Relaxed structures from a DFT study of an ordered monolayer of the phosphonic acid C18H39O3P (R-PO(OH)2 → RPO3* + H2, R = octadecyl) on bare Mo(110)

They can include metastable forms, forms that only their symmetry keeps from distorting, and reference structures, such as a clean host or a free molecule. Many lattices were held, and may come from another functional. Learned potentials proposed many of the starting structures, and made any amorphous part.

A slab (18 C, 37 H, 12 Mo, 3 O and 1 P atoms), relaxed in rev-vdW-DF2 with the first 6 atoms held:
71
Lattice="0.9076 5.1342 0 -3.6304 2.5671 0 0 0 54" pbc="T T F"
Mo -1.815 1.284 1
Mo -2.723 3.851 1
Mo 0 3.851 1
Mo 0 0 3.223
Mo -0.908 2.567 3.223
Mo -1.815 5.134 3.223
Mo -2.727 3.862 5.429
Mo -0.922 6.409 5.435
Mo -0.002 3.852 5.477
Mo -3.613 2.57 7.518
Mo -0.917 2.59 7.534
Mo -1.832 5.092 7.955
O 0.041 2.439 9.432
O -2.22 7.113 9.54
O -1.108 4.646 9.955
P 0.171 3.838 10.158
H -0.802 1.732 11.923
C 0.422 3.515 11.906
H -2.233 5.571 11.976
H -1.664 3.188 12.42
H 0.516 4.488 12.422
C -0.697 2.66 12.516
C -0.421 2.327 13.983
H -3.081 4.365 14.061
H -0.734 5.672 14.068
C -1.512 1.48 14.638
H -2.483 2.008 14.565
H -0.294 3.266 14.557
C -1.222 1.151 16.103
H -0.25 0.623 16.174
H -1.533 4.497 16.2
H -1.091 2.093 16.671
H -2.372 5.968 16.697
C -1.401 5.44 16.767
C -1.106 5.113 18.231
H -2.324 3.325 18.331
H -0.134 4.585 18.302
H -3.163 4.797 18.828
H -0.974 6.056 18.798
C -2.191 4.268 18.898
H -0.923 3.414 20.432
C -1.895 3.943 20.362
H -2.205 7.288 20.466
H -1.762 4.886 20.928
H -0.321 1.06 20.961
C -2.98 3.099 21.031
C -2.683 2.777 22.496
H -1.711 2.249 22.566
H -2.991 6.121 22.607
H -2.55 3.721 23.059
H -0.201 5.028 23.096
C 0.771 4.501 23.168
C -2.56 6.752 24.633
H -1.587 6.226 24.705
H -0.143 2.394 24.756
H -3.335 2.565 25.193
H -0.984 3.869 25.239
C -0.011 3.344 25.312
C 0.292 3.037 26.778
H -2.365 5.079 26.849
H -0.919 1.247 26.915
H 0.427 3.987 27.33
H -1.76 2.723 27.392
C -0.787 2.2 27.465
C -0.482 1.897 28.933
H -3.14 3.94 29.001
H -0.807 5.237 29.085
H -0.349 2.848 29.482
C -0.66 6.196 29.61
H -1.629 6.722 29.604
H -0.407 5.971 30.658

A slab (18 C, 37 H, 12 Mo, 3 O and 1 P atoms), relaxed in rev-vdW-DF2 with the first 6 atoms held:
71
Lattice="0.9076 5.1342 0 -3.6304 2.5671 0 0 0 54" pbc="T T F"
Mo -1.815 1.284 1
Mo -2.723 3.851 1
Mo 0 3.851 1
Mo 0 0 3.223
Mo -0.908 2.567 3.223
Mo -1.815 5.134 3.223
Mo -2.722 3.851 5.425
Mo -0.004 3.853 5.449
Mo -0.908 6.417 5.424
Mo -1.834 5.149 7.625
Mo -0.893 2.564 7.651
Mo -2.717 7.69 7.654
O -0.771 2.779 9.67
O 0.754 4.943 9.683
O -1.747 5.084 9.682
P -0.549 4.239 10.174
C -0.493 4.159 11.968
H -1.745 2.401 12.06
H 0.474 3.68 12.209
H -2.607 3.899 12.4
H -0.443 5.193 12.354
C -1.653 3.37 12.585
C -1.447 3.139 14.084
H -0.474 2.631 14.237
H -1.751 6.484 14.195
H -3.524 2.829 14.624
H -1.36 4.113 14.605
C -2.552 2.31 14.738
C -2.294 2.024 16.218
H -1.32 1.504 16.323
H -2.601 5.369 16.318
H -2.182 2.98 16.765
H 0.178 4.276 16.788
C -2.48 6.319 16.878
C -2.203 6.006 18.348
H 0.21 1.651 18.445
H -1.231 5.481 18.435
H -0.636 3.124 18.927
H -2.08 6.954 18.909
C 0.336 2.597 19.009
C -3.012 4.845 20.476
H -0.597 0.489 20.574
H -2.04 4.319 20.557
H -2.886 5.79 21.04
C -0.471 1.435 21.138
H -1.443 1.961 21.058
C -0.187 1.116 22.606
H -2.845 3.158 22.686
H -0.495 4.46 22.706
H -0.061 2.062 23.169
H -1.34 5.932 23.19
C -0.368 5.406 23.269
C -0.08 5.088 24.736
H -1.295 3.299 24.842
H -2.738 7.129 24.814
H -0.86 0.9 25.298
H -2.138 4.771 25.33
C -1.166 4.245 25.404
H 0.102 3.402 26.943
C -0.87 3.929 26.87
H -2.085 2.14 26.988
H -0.738 4.876 27.429
C -1.953 3.088 27.546
H -2.926 3.613 27.473
C -1.655 2.773 29.013
H -0.684 2.248 29.081
H -1.981 6.111 29.144
H -1.525 3.719 29.571
H 0.825 5.025 29.672
C -1.836 7.065 29.677
H -1.587 6.83 30.724

A slab (18 C, 37 H, 12 Mo, 3 O and 1 P atoms), relaxed in rev-vdW-DF2 with the first 6 atoms held:
71
Lattice="0.9076 5.1342 0 -3.6304 2.5671 0 0 0 54" pbc="T T F"
Mo -1.815 1.284 1
Mo -2.723 3.851 1
Mo 0 3.851 1
Mo 0 0 3.223
Mo -0.908 2.567 3.223
Mo -1.815 5.134 3.223
Mo -2.715 3.868 5.437
Mo -0.913 6.405 5.444
Mo -0.001 3.849 5.473
Mo -3.582 2.554 7.546
Mo -0.949 2.601 7.582
Mo -1.83 5.119 7.773
O -0.295 5.071 9.286
O 0.272 2.638 9.367
P 0.251 3.954 10.317
O -2.02 6.848 10.816
H -1.952 3.54 11.114
C -0.987 3.774 11.589
H -1.062 4.78 12.043
H -0.536 1.722 12.108
C -0.632 2.696 12.622
H 0.35 2.916 13.08
H -2.678 2.406 13.216
C -1.706 2.592 13.706
H -1.799 3.565 14.228
H -0.39 5.658 14.195
C -1.429 1.488 14.725
H -0.463 1.681 15.234
H -2.59 6.277 15.252
C -1.63 6.479 15.768
H -2.678 2.312 16.289
H -1.225 4.414 16.279
C -1.37 5.381 16.799
H 0.185 2.472 17.309
H -0.413 5.585 17.319
C -2.489 5.241 17.83
H -2.099 3.175 18.348
H -2.633 6.209 18.349
C -2.238 4.145 18.865
H -0.686 1.252 19.374
H -1.28 4.344 19.385
C -3.359 4.014 19.896
H 0.135 2.417 20.414
H -2.071 7.081 20.412
C -3.117 2.916 20.931
H -0.66 5.159 21.431
H -2.161 3.111 21.455
C 0.295 5.353 21.957
H -0.75 1.188 22.475
H -2.962 5.851 22.472
C 0.535 4.253 22.991
H -1.545 3.931 23.5
H -2.137 7.011 23.513
C -0.587 4.126 24.021
H -0.209 2.059 24.545
H -0.721 5.097 24.538
C -0.341 3.031 25.059
H -2.415 2.693 25.576
H -3.012 5.794 25.575
C -1.46 2.91 26.093
H -1.607 3.889 26.59
H -1.032 0.863 26.656
C -1.204 1.838 27.153
H -2.37 6.592 27.625
H -0.263 2.069 27.689
C -2.341 1.696 28.164
H -2.518 2.672 28.652
H -1.006 4.775 28.771
C -1.171 5.766 29.229
H -1.178 0.874 29.818
H -2.017 5.676 29.929

A slab (36 C, 74 H, 28 Mo, 6 O and 2 P atoms), relaxed in rev-vdW-DF2 with the first 14 atoms held:
146
Lattice="-9.076 2.5671 0 -0.9076 -5.1342 0 0 0 54" pbc="T T F"
Mo -2.723 -3.851 1
Mo -9.076 -1.284 1
Mo -6.353 -1.284 1
Mo -3.63 -1.284 1
Mo -0.908 -1.284 1
Mo -7.261 1.283 1
Mo -4.538 1.284 1
Mo -7.261 -2.567 3.223
Mo -4.538 -2.567 3.223
Mo -1.815 -2.567 3.223
Mo -8.168 0 3.223
Mo -5.446 0 3.223
Mo -2.723 0 3.223
Mo 0 0 3.223
Mo -6.352 -1.269 5.419
Mo -3.62 -1.307 5.44
Mo -4.535 1.275 5.443
Mo -2.72 -3.862 5.493
Mo -9.086 -1.284 5.458
Mo -0.903 -1.262 5.483
Mo -7.279 1.295 5.463
Mo -4.632 -2.646 7.572
Mo -7.277 -2.503 7.575
Mo -1.745 -2.545 7.557
Mo -5.413 -0.098 7.575
Mo -0.908 -5.107 7.717
Mo -2.871 -0.084 7.719
Mo -8.117 0.068 7.658
O -6.544 -0.052 9.384
O -1.577 -3.87 9.452
O -4.119 -3.621 9.462
O -2.547 -1.572 9.584
O -8.624 1.269 9.554
O -7.268 -2.649 9.762
P -2.771 -3.042 10.026
P -7.148 1.218 10.093
H -5.006 0.236 11.572
H -0.66 -3.557 11.758
C -2.799 -3.272 11.805
C -7.084 0.821 11.848
H -3.2 -4.296 11.924
H -7.592 -0.156 11.933
H -3.541 -2.582 12.244
C -5.631 0.712 12.352
H -7.67 1.555 12.427
H -6.125 -3.406 12.496
C -1.417 -3.165 12.462
H -1.16 -2.104 12.637
H -5.885 -1.131 13.445
H -3.409 -0.515 13.423
H -0.733 0.121 13.537
H -8.287 -1.679 13.62
C -5.524 -0.103 13.645
C -1.347 -3.968 13.76
C -4.105 -0.171 14.214
C -9.034 -1.404 14.39
H -6.207 0.313 14.412
H -2.093 -3.595 14.487
H -3.769 0.849 14.489
H -8.764 -0.379 14.714
H -4.267 -2.124 15.132
H -8.289 1.75 15.228
H -1.837 -1.385 15.253
H -6.779 -2.664 15.364
C -3.977 -1.096 15.428
C -8.911 -2.368 15.566
C -2.574 -1.124 16.037
C -7.507 -2.415 16.161
H -4.708 -0.791 16.203
H -9.641 -2.097 16.352
H -2.302 -0.105 16.376
H -7.224 -1.406 16.519
H -2.696 -3.121 16.86
H -6.742 0.708 16.939
H -5.235 -3.709 17.101
H -9.367 0.213 17.053
C -2.437 -2.101 17.207
C -6.462 1.717 17.303
C -1.042 -2.123 17.833
C -5.965 -3.468 17.898
H -3.185 -1.852 17.984
H -7.192 1.961 18.099
H -0.79 -1.108 18.2
H -5.687 -2.46 18.264
H -1.163 -4.136 18.616
H -5.187 -0.349 18.669
H -7.836 -0.816 18.816
H -2.78 0.393 18.861
C -0.903 -3.123 18.982
C -4.921 0.661 19.038
C -8.582 -0.59 19.602
C -3.522 0.624 19.65
H -1.649 -2.89 19.767
H -5.661 0.896 19.827
H -4.168 -3.5 20.021
H -8.323 0.419 19.979
H -8.707 -2.611 20.364
H -3.643 -1.395 20.416
H -6.301 -1.875 20.565
H -1.244 -0.638 20.632
C -8.443 -1.602 20.739
C -3.387 -0.383 20.79
C -7.043 -1.646 21.354
C -1.994 -0.413 21.414
H -9.184 -1.374 21.529
H -4.137 -0.155 21.572
H -6.779 -0.638 21.73
H -2.649 -4.536 21.79
H -6.263 1.467 22.115
H -2.117 -2.433 22.177
H -4.765 -2.932 22.327
H -8.795 0.889 22.405
C -6.908 -2.659 22.491
C -1.863 -1.422 22.553
C -5.511 -2.7 23.111
C -0.473 -1.454 23.184
H -7.652 -2.43 23.277
H -2.617 -1.196 23.333
H -5.249 -1.691 23.485
H -0.221 -0.444 23.562
H -9.673 -0.907 23.942
H -4.729 0.416 23.879
H -3.239 -3.989 24.118
H -7.278 -0.16 24.189
C -5.382 -3.707 24.254
C -9.422 0.103 24.323
C -3.993 -3.741 24.889
H -6.136 -3.479 25.031
C -8.036 0.071 24.963
H -1.104 -2.24 25.098
H -3.732 -2.727 25.25
H -7.784 1.081 25.338
H -8.17 -1.942 25.731
H -3.233 -0.607 25.69
H -0.811 0.117 25.939
H -5.754 -1.201 25.988
C -2.971 0.406 26.05
C -7.915 -0.934 26.108
C -6.524 -0.959 26.737
C -1.581 0.379 26.682
H -3.725 0.658 26.817
H -8.671 -0.7 26.879
H -2.223 -3.768 27.095
H -6.266 0.022 27.167
H -6.455 -1.706 27.544
H -1.52 -0.354 27.502

A slab (36 C, 74 H, 28 Mo, 6 O and 2 P atoms), relaxed in rev-vdW-DF2 with the first 14 atoms held:
146
Lattice="-9.076 2.5671 0 -0.9076 -5.1342 0 0 0 54" pbc="T T F"
Mo -2.723 -3.851 1
Mo -9.076 -1.284 1
Mo -6.353 -1.284 1
Mo -3.63 -1.284 1
Mo -0.908 -1.284 1
Mo -7.261 1.283 1
Mo -4.538 1.284 1
Mo -7.261 -2.567 3.223
Mo -4.538 -2.567 3.223
Mo -1.815 -2.567 3.223
Mo -8.168 0 3.223
Mo -5.446 0 3.223
Mo -2.723 0 3.223
Mo 0 0 3.223
Mo -9.073 -1.297 5.449
Mo -0.896 -1.276 5.443
Mo -7.252 1.267 5.424
Mo -5.449 -3.837 5.459
Mo -2.73 -3.845 5.469
Mo -6.368 -1.278 5.461
Mo -3.643 -1.274 5.451
Mo -4.573 -2.599 7.615
Mo -1.809 -2.506 7.579
Mo -2.716 0.023 7.636
Mo -9.039 2.529 7.592
Mo -7.298 -2.588 7.663
Mo -5.44 -0.084 7.651
Mo -8.208 0.022 7.677
O -4.174 -3.756 9.439
O -1.212 -0.013 9.362
O -7.135 -2.417 9.715
O -5.533 -0.386 9.728
O -8.065 -0.048 9.738
O -1.898 -2.636 9.773
P -2.731 -3.878 10.073
P -6.899 -0.954 10.211
H -0.977 -1.062 11.592
C -2.92 -4.303 11.817
H -5.95 -2.973 11.866
H -3.05 0.454 11.889
C -6.911 -1.036 12.009
H -7.957 -1.274 12.275
C -1.037 -0.244 12.33
H -0.924 -4.958 12.412
H -2.871 -3.374 12.413
H -6.695 -0.032 12.416
C -5.97 -2.115 12.564
H -4.935 -1.724 12.606
H -0.553 -2.728 13.439
H -2.535 -1.163 13.58
C -1.493 -0.797 13.684
H -4.577 0.591 13.739
H -7.464 -2.957 13.862
C -6.416 -2.605 13.942
C -0.623 -1.939 14.213
H -1.538 0.014 14.435
H -8.663 0.989 14.371
C -5.559 -3.74 14.498
H -4.523 -3.383 14.664
H -6.436 -1.763 14.661
H -2.191 -2.913 15.338
H -9.263 -1.901 15.29
C -1.16 -2.545 15.512
H -4.231 -1.114 15.574
H -6.237 0.44 15.608
C -5.206 0.805 15.793
C -9.384 -1.12 16.067
H -1.254 -1.751 16.278
H -8.362 -0.748 16.281
C -4.361 -0.336 16.353
H -6.211 -3.532 16.555
H -3.341 0.036 16.577
H -1.911 -4.698 17.11
H -8.063 1.472 17.126
C -0.893 -4.318 17.332
H -3.954 -2.877 17.388
H -5.973 -1.35 17.374
C -4.957 -0.971 17.607
C -8.214 2.246 17.903
H -1.029 -3.537 18.105
H -8.109 -2.506 18.146
C -4.11 -2.11 18.171
H -3.1 -1.727 18.42
H -5.099 -0.196 18.384
H -0.757 -1.351 18.905
H -7.812 -0.304 18.95
C -8.822 1.602 19.15
H -5.731 -3.148 19.155
H -2.8 0.471 19.196
C -4.723 -2.762 19.408
C -7.977 0.466 19.729
H -8.979 2.375 19.926
C -3.876 -3.898 19.979
H -6.97 0.853 19.985
H -2.87 -3.51 20.239
H -4.884 -1.995 20.189
H -9.603 -0.572 20.709
H -7.582 -2.088 20.768
H -4.595 0.19 20.946
H -2.571 -1.32 21.01
C -8.596 -0.185 20.966
C -3.591 0.58 21.209
C -7.752 -1.319 21.547
H -8.763 0.585 21.744
H -6.747 -0.931 21.809
C -2.745 -0.553 21.789
H -4.67 -3.787 21.989
H -1.742 -0.162 22.055
H -9.381 -2.362 22.519
H -6.453 1.258 22.593
H -2.357 -3.108 22.839
C -8.377 -1.972 22.78
H -4.377 -1.596 22.751
C -3.375 -1.205 23.018
C -7.533 -3.103 23.368
H -6.529 -2.713 23.631
C -2.533 -2.334 23.61
H -8.549 -1.202 23.556
H -3.551 -0.434 23.793
H -1.53 -1.943 23.877
H -8.257 0.995 24.339
H -6.251 -0.526 24.439
H -4.169 -3.368 24.573
C -7.254 1.386 24.603
H -1.252 0.25 24.701
C -3.17 -2.973 24.843
C -6.414 0.26 25.202
H -8.337 -2.972 25.372
C -2.332 -4.093 25.457
H -5.407 0.648 25.455
H -3.352 -2.192 25.606
H -1.328 -3.701 25.715
H -8.044 -0.752 26.196
H -6.005 -2.282 26.307
H -3.059 0.029 26.44
C -7.039 -0.365 26.451
H -1.021 -1.491 26.587
C -2.06 0.424 26.703
C -6.19 -1.487 27.048
H -7.202 0.424 27.208
C -1.21 -0.687 27.318
H -5.208 -1.107 27.376
H -3.144 -3.914 27.452
H -0.228 -0.3 27.64
H -6.679 -1.947 27.921
H -1.697 -1.138 28.196

A slab (36 C, 74 H, 28 Mo, 6 O and 2 P atoms), relaxed in rev-vdW-DF2 with the first 14 atoms held:
146
Lattice="0 7.7012 0 -6.3532 2.5671 0 0 0 54" pbc="T T F"
Mo -1.815 1.284 1
Mo -5.446 3.851 1
Mo -2.723 3.851 1
Mo 0 3.851 1
Mo -3.63 6.418 1
Mo -0.908 6.418 1
Mo -4.538 8.985 1
Mo 0 0 3.223
Mo -3.63 2.567 3.223
Mo -0.908 2.567 3.223
Mo -4.538 5.134 3.223
Mo -1.815 5.134 3.223
Mo -5.446 7.701 3.223
Mo -2.723 7.701 3.223
Mo -5.462 3.822 5.421
Mo -6.342 6.447 5.412
Mo -1.841 1.294 5.464
Mo -2.712 3.86 5.46
Mo -3.619 6.405 5.462
Mo -0.929 6.436 5.495
Mo -4.531 8.978 5.461
Mo -0.839 2.681 7.516
Mo -6.317 2.565 7.6
Mo -4.536 5.051 7.553
Mo -5.467 7.774 7.61
Mo -3.741 2.606 7.674
Mo -2.792 7.605 7.726
Mo -1.766 5.117 7.761
O -1.265 1.045 9.086
O -1.06 3.521 9.538
O -2.354 6.242 9.547
O -4.433 7.607 9.546
O -4.626 5.052 9.725
O -3.328 2.365 9.786
P -1.822 2.245 10.01
P -3.825 6.292 10.126
H -5.824 3.508 11.16
H -0.744 7.485 11.562
C -1.365 1.865 11.706
H -1.848 5.214 11.848
C -0.31 0.758 11.853
C -3.662 6.387 11.924
H -0.977 2.813 12.116
H -3.233 7.376 12.163
H -2.285 1.626 12.268
H -3.283 4.289 12.309
H -4.676 6.358 12.363
C -2.768 5.256 12.461
H -4.355 2.173 12.848
C -6.15 3.29 13.29
H -5.695 8.879 13.427
H -5.65 4.253 13.515
C -5.184 2.148 13.583
H -0.544 4.303 13.709
C -2.376 5.418 13.934
H -0.65 0.663 13.996
H -1.898 6.406 14.079
H -1.908 3.332 14.274
C -1.417 4.316 14.393
H -3.281 5.419 14.573
H -2.834 8.779 14.676
C -4.636 2.228 15.006
H -4.12 3.199 15.142
H -4.201 7.825 15.263
C -3.687 8.798 15.384
H -5.454 5.869 15.477
H -5.484 2.244 15.721
C -0.904 4.444 15.827
H -0.398 5.42 15.957
H -0.452 2.34 16.076
C -6.294 5.881 16.2
H -1.758 4.45 16.532
H -1.347 7.783 16.491
C -3.155 8.924 16.81
H -2.649 2.2 16.928
H -2.706 6.826 17.088
H -3.943 4.819 17.24
C -2.197 7.803 17.202
H -4.008 8.944 17.518
C -5.731 5.98 17.618
H -5.209 6.949 17.741
H -5.298 3.87 17.855
C -4.776 4.839 17.972
H -0.213 3.43 18.346
H -6.206 9.358 18.295
C -1.659 7.933 18.626
H -1.152 1.209 18.741
H -1.209 5.834 18.896
H -2.414 3.782 19.027
C -0.699 6.81 19.011
H -2.507 7.952 19.339
C -4.206 4.944 19.387
H -3.682 5.913 19.502
H -3.773 2.835 19.639
C -3.252 3.806 19.752
H -5.04 4.968 20.116
H -4.702 8.352 20.097
C -0.153 6.934 20.433
H -5.994 2.774 20.548
H -6.063 7.398 20.694
H -0.893 2.763 20.836
C -5.549 8.372 20.813
H -0.998 6.954 21.149
C -2.693 3.921 21.171
H -2.173 4.892 21.284
H -2.257 1.815 21.433
C -1.74 2.787 21.551
H -3.533 3.947 21.893
H -3.203 7.335 21.916
C -5.007 8.489 22.236
H -4.491 9.462 22.356
H -4.573 6.384 22.498
C -4.057 7.356 22.623
H -5.746 4.317 22.673
H -5.855 8.513 22.949
C -1.199 2.905 22.976
H -0.679 3.876 23.094
H -0.77 0.799 23.236
C -0.254 1.77 23.37
H -2.049 2.934 23.686
H -1.722 6.316 23.761
C -3.53 7.472 24.053
H -3.013 8.444 24.176
H -3.102 5.367 24.32
C -2.587 6.338 24.454
H -4.281 3.294 24.554
C -6.098 4.445 24.807
H -4.386 7.5 24.755
H -5.576 5.412 24.943
H -5.679 2.335 25.044
C -5.17 3.302 25.216
H -0.611 1.907 25.497
H -0.261 5.276 25.612
C -2.079 6.449 25.892
H -1.566 7.42 26.023
H -1.643 4.333 26.205
C -1.138 5.31 26.281
H -2.901 2.192 26.443
H -2.944 6.471 26.582
C -4.716 3.384 26.674
H -4.202 4.348 26.841
H -4.314 8.961 26.98
C -3.8 2.23 27.082
H -5.608 3.398 27.329
H -0.768 5.417 27.313
H -3.465 2.325 28.126

A slab (18 C, 37 H, 16 Mo, 3 O and 1 P atoms), relaxed in rev-vdW-DF2 with the first 8 atoms held:
75
Lattice="5.4456 0 0 -1.8152 5.1342 0 0 0 54" pbc="T T F"
Mo 0.908 1.284 1
Mo 3.63 1.284 1
Mo 0 3.851 1
Mo 2.723 3.851 1
Mo 0 0 3.223
Mo 2.723 0 3.223
Mo -0.908 2.567 3.223
Mo 1.815 2.567 3.223
Mo -0.006 3.842 5.409
Mo 0.906 1.283 5.474
Mo 3.636 1.292 5.472
Mo 2.725 3.848 5.474
Mo 0.083 0.024 7.6
Mo 1.801 2.652 7.592
Mo 0.879 5.082 7.635
Mo -0.905 2.563 7.67
O 3.068 2.642 9.415
O -0.328 1.216 9.47
O 2.813 0.108 9.796
P 3.671 1.342 10.088
H -1.08 3.754 11.333
C 3.79 1.714 11.839
H 0.219 2.804 12.05
C -0.866 3.005 12.118
H 2.744 1.829 12.177
H 4.209 0.841 12.369
H 1.143 0.471 12.944
C -1.229 3.593 13.481
H 3.122 3.765 13.507
H 0.576 4.737 13.846
C -0.518 4.907 13.79
H 4.422 2.858 14.283
H 1.413 2.436 14.569
H 5.164 0.609 15.004
C 0.808 0.424 15.084
C 1.516 1.735 15.42
H 2.603 1.55 15.528
H -0.886 4.848 15.924
H 1.638 4.401 16.187
H -0.099 2.599 16.57
C 0.985 2.399 16.689
C 1.702 3.701 17.043
H 2.783 3.497 17.184
H 1.066 1.692 17.537
H 3.648 1.237 17.808
H 0.069 4.592 18.147
C 1.146 4.377 18.296
C 3.687 0.536 18.664
H 4.763 0.319 18.826
H 1.196 3.672 19.148
H 3.821 3.209 19.435
H 2.042 1.44 19.74
C 3.115 1.217 19.907
C 3.845 2.505 20.289
H -0.529 2.281 20.465
H 3.146 0.511 20.76
H 0.341 0.045 21.078
H 2.189 3.411 21.348
C 3.26 3.184 21.527
C -1.458 4.467 21.926
H -0.388 4.24 22.107
H 3.276 2.474 22.377
H 0.468 2.006 22.746
H 4.141 0.228 22.983
C 5.21 0 23.167
C 0.488 1.28 23.583
H 1.558 1.055 23.762
H 3.409 4.417 24.009
H 0.621 3.95 24.439
H 4.273 2.16 24.65
C -0.106 1.931 24.833
C 0.632 3.202 25.25
H 1.688 2.986 25.483
H -0.09 1.2 25.663
H 0.18 3.665 26.14

A slab (18 C, 37 H, 16 Mo, 3 O and 1 P atoms), relaxed in rev-vdW-DF2 with the first 8 atoms held:
75
Lattice="-5.4456 0 0 -0.9076 -5.1342 0 0 0 54" pbc="T T F"
Mo -5.446 -3.851 1
Mo -2.723 -3.851 1
Mo -3.63 -1.284 1
Mo -0.908 -1.284 1
Mo -4.538 -2.567 3.223
Mo -1.815 -2.567 3.223
Mo -2.723 0 3.223
Mo 0 0 3.223
Mo -5.447 -3.857 5.435
Mo -2.715 -3.83 5.451
Mo -3.633 -1.285 5.476
Mo -0.902 -1.291 5.466
Mo -3.618 -5.091 7.562
Mo -1.765 -2.669 7.624
Mo -0.055 -0.01 7.637
Mo -4.575 -2.554 7.659
O -3.05 -2.583 9.407
O -5.09 -1.153 9.456
O -2.765 -0.069 9.757
P -3.635 -1.281 10.068
H -5.486 -2.925 11.268
C -3.884 -1.549 11.823
C -4.8 -2.754 12.119
H -4.181 -3.664 12.2
H -4.349 -0.614 12.184
H -2.901 -1.637 12.317
H -1.718 -3.962 12.818
H -0.796 -1.621 13.248
C -5.635 -2.538 13.383
C -1.113 -3.709 13.713
H -5.949 -4.605 13.935
H -4.972 -2.336 14.247
H -3.551 -4.89 14.377
H -2.663 -2.546 14.68
C -2.038 -3.433 14.899
C -2.938 -4.615 15.259
H -1.401 -0.365 15.478
H -1.426 -3.159 15.782
H -4.437 -0.695 15.947
H -4.494 -3.465 16.232
C -3.855 -4.342 16.45
C -3.83 -0.398 16.825
H -3.189 -1.27 17.058
H -3.239 -4.055 17.326
H -0.781 -1.631 17.513
H -0.869 -4.389 17.77
C -4.759 -0.12 18.007
C -5.628 -1.317 18.392
H -4.978 -2.179 18.639
H -5.061 -4.947 18.883
H -2.588 -2.55 19.078
H -1.773 -0.175 19.316
C -1.122 -1.035 19.564
C -1.989 -2.232 19.954
H -1.338 -3.092 20.203
H -0.524 -0.717 20.442
H -4.403 -3.453 20.658
H -3.575 -1.084 20.878
C -2.924 -1.945 21.128
C -3.794 -3.137 21.528
H -3.145 -4 21.771
H -2.322 -1.624 22.001
H -0.768 -4.333 22.235
H -5.357 -1.973 22.466
C -4.718 -2.843 22.71
C -5.603 -4.024 23.107
H -4.967 -4.896 23.355
H -4.108 -2.534 23.583
H -1.678 -0.097 23.821
H -1.716 -2.85 24.037
C -1.082 -3.721 24.287
C -1.965 -4.907 24.674
H -0.447 -0.637 24.984
H -5.917 -3.414 25.156
H -2.644 -4.658 25.505

A slab (18 C, 37 H, 16 Mo, 3 O and 1 P atoms), relaxed in rev-vdW-DF2 with the first 8 atoms held:
75
Lattice="-5.4456 0 0 -0.9076 -5.1342 0 0 0 54" pbc="T T F"
Mo -5.446 -3.851 1
Mo -2.723 -3.851 1
Mo -3.63 -1.284 1
Mo -0.908 -1.284 1
Mo -4.538 -2.567 3.223
Mo -1.815 -2.567 3.223
Mo -2.723 0 3.223
Mo 0 0 3.223
Mo -2.724 -3.86 5.436
Mo -5.435 -3.832 5.453
Mo -3.627 -1.288 5.463
Mo -0.916 -1.282 5.475
Mo -6.336 -5.089 7.56
Mo -4.479 -2.67 7.609
Mo -1.87 -2.547 7.653
Mo -2.762 -0.018 7.66
O -5.799 -2.547 9.329
O -2.37 -1.098 9.546
O -0.015 -0.055 9.751
P -0.895 -1.26 10.071
H -4.418 -2.658 11.449
C -0.898 -1.719 11.807
H -1.601 -2.57 11.866
C -4.942 -2.149 12.278
H -1.319 -0.901 12.416
H -4.341 -1.253 12.521
H -3.072 -3.983 13.07
H -5.593 -3.992 13.181
C -4.999 -3.103 13.473
C -3.614 -3.554 13.936
H -3.023 -2.672 14.254
H -5.543 -2.634 14.316
H -3.301 -0.34 14.737
H -0.768 -0.262 14.695
C -3.647 -4.579 15.07
C -2.257 -4.999 15.551
H -4.222 -4.167 15.923
H -1.702 -4.104 15.895
H -1.917 -1.807 16.318
H -4.834 -1.689 16.313
C -1.377 -0.906 16.67
C -5.432 -1.308 17.164
H -1.971 -0.516 17.52
H -4.895 -0.408 17.524
H -6 -3.257 17.914
H -3.476 -3.152 17.91
C -5.459 -2.359 18.274
C -4.069 -2.767 18.763
H -0.607 -1.977 19.127
H -3.527 -1.87 19.121
H -4.645 -4.712 19.519
H -2.12 -4.624 19.512
C -4.098 -3.816 19.875
C -2.71 -4.231 20.364
H -4.688 -3.429 20.729
H -2.162 -3.335 20.716
H -5.313 -0.969 21.131
H -2.39 -1.033 21.131
C -1.839 -0.139 21.482
C -0.454 -0.559 21.977
H -3.336 -4.876 22.332
H -6.252 -4.798 22.318
H -1.067 -2.478 22.765
H -3.983 -2.433 22.766
C -0.504 -1.587 23.107
C -4.572 -2.022 23.609
H -1.086 -1.173 23.953
H -4.011 -1.135 23.962
H -5.187 -3.948 24.374
H -2.64 -3.892 24.431
C -4.636 -3.058 24.733
C -3.258 -3.475 25.244
H -5.236 -2.651 25.568
H -2.712 -2.611 25.659
H -3.33 -4.238 26.035
